Relaxed crystal structures

ScZrCoSi (Amm2), relaxed in r2SCAN:
{"group": "Amm2", "cell": {"a": 3.881, "b": 3.589, "c": 9.989}, "sites": [["Sc", "2a", 0, 0, 0.14], ["Si", "2a", 0, 0, 0.4256], ["Zr", "2b", 0.5, 0, 0.8512], ["Co", "2b", 0.5, 0, 0.5765]]}

CaZr3Co2Si4 (Cm), relaxed in r2SCAN:
{"group": "Cm", "cell": {"a": 9.92, "b": 3.986, "c": 9.638, "beta": 119.09}, "sites": [["Ca", "2a", 0.999, 0, 0.332], ["Zr", "2a", 0.0089, 0, 0.6851], ["Zr", "2a", 0.1931, 0, 0.1059], ["Zr", "2a", 0.8237, 0, 0.909], ["Co", "2a", 0.2837, 0, 0.6458], ["Co", "2a", 0.7324, 0, 0.3861], ["Si", "2a", 0.355, 0, 0.4483], ["Si", "2a", 0.6587, 0, 0.5868], ["Si", "2a", 0.5031, 0, 0.1277], ["Si", "2a", 0.5249, 0, 0.8853]]}

Sc3Zr5Co4Si8 (Pm), relaxed in r2SCAN:
{"group": "Pm", "cell": {"a": 9.847, "b": 3.931, "c": 9.467, "beta": 118.84}, "sites": [["Zr", "1a", 0.9986, 0, 0.3247], ["Zr", "1a", 0.0025, 0, 0.6756], ["Zr", "1b", 0.4976, 0.5, 0.3231], ["Zr", "1b", 0.501, 0.5, 0.6737], ["Zr", "1a", 0.1856, 0, 0.1002], ["Sc", "1a", 0.8124, 0, 0.896], ["Sc", "1b", 0.6858, 0.5, 0.1019], ["Sc", "1b", 0.3116, 0.5, 0.9002], ["Co", "1a", 0.2735, 0, 0.6232], ["Co", "1a", 0.7263, 0, 0.375], ["Co", "1b", 0.7751, 0.5, 0.6259], ["Co", "1b", 0.2254, 0.5, 0.3747], ["Si", "1a", 0.3548, 0, 0.4294], ["Si", "1a", 0.6454, 0, 0.5684], ["Si", "1b", 0.8546, 0.5, 0.4305], ["Si", "1b", 0.1461, 0.5, 0.5699], ["Si", "1a", 0.4875, 0, 0.1234], ["Si", "1a", 0.5083, 0, 0.8742], ["Si", "1b", 0.9912, 0.5, 0.1238], ["Si", "1b", 0.0118, 0.5, 0.8755]]}

Sc3Zr5Co4Si8 (Pm), relaxed in PBEsol:
{"group": "Pm", "cell": {"a": 9.83, "b": 3.88, "c": 9.39, "beta": 118.98}, "sites": [["Zr", "1a", 0.9986, 0, 0.3247], ["Zr", "1a", 0.0052, 0, 0.6761], ["Zr", "1b", 0.4993, 0.5, 0.3235], ["Zr", "1b", 0.5047, 0.5, 0.6735], ["Zr", "1a", 0.187, 0, 0.1021], ["Sc", "1a", 0.8156, 0, 0.8956], ["Sc", "1b", 0.6875, 0.5, 0.1029], ["Sc", "1b", 0.3148, 0.5, 0.8987], ["Co", "1a", 0.277, 0, 0.6208], ["Co", "1a", 0.7262, 0, 0.3771], ["Co", "1b", 0.7797, 0.5, 0.6242], ["Co", "1b", 0.2266, 0.5, 0.3772], ["Si", "1a", 0.3581, 0, 0.4288], ["Si", "1a", 0.6472, 0, 0.5704], ["Si", "1b", 0.8568, 0.5, 0.4289], ["Si", "1b", 0.1477, 0.5, 0.5712], ["Si", "1a", 0.4889, 0, 0.1236], ["Si", "1a", 0.5134, 0, 0.8743], ["Si", "1b", 0.9907, 0.5, 0.1244], ["Si", "1b", 0.0152, 0.5, 0.876]]}

Sc3Zr5Co4Si8 (Pmm2), relaxed in r2SCAN:
{"group": "Pmm2", "cell": {"a": 7.422, "b": 5.149, "c": 8.292}, "sites": [["Sc", "1b", 0, 0.5, 0.2], ["Sc", "2e", 0.2506, 0, 0.6996], ["Zr", "1b", 0, 0.5, 0.7894], ["Zr", "1d", 0.5, 0.5, 0.1983], ["Zr", "1d", 0.5, 0.5, 0.79], ["Zr", "2e", 0.2509, 0, 0.2879], ["Co", "1a", 0, 0, 0.0008], ["Co", "1c", 0.5, 0, -0.0079], ["Co", "2f", 0.2493, 0.5, 0.4939], ["Si", "4i", 0.2504, 0.2581, -0.007], ["Si", "2g", 0, 0.2417, 0.4937], ["Si", "2h", 0.5, 0.2426, 0.4931]]}
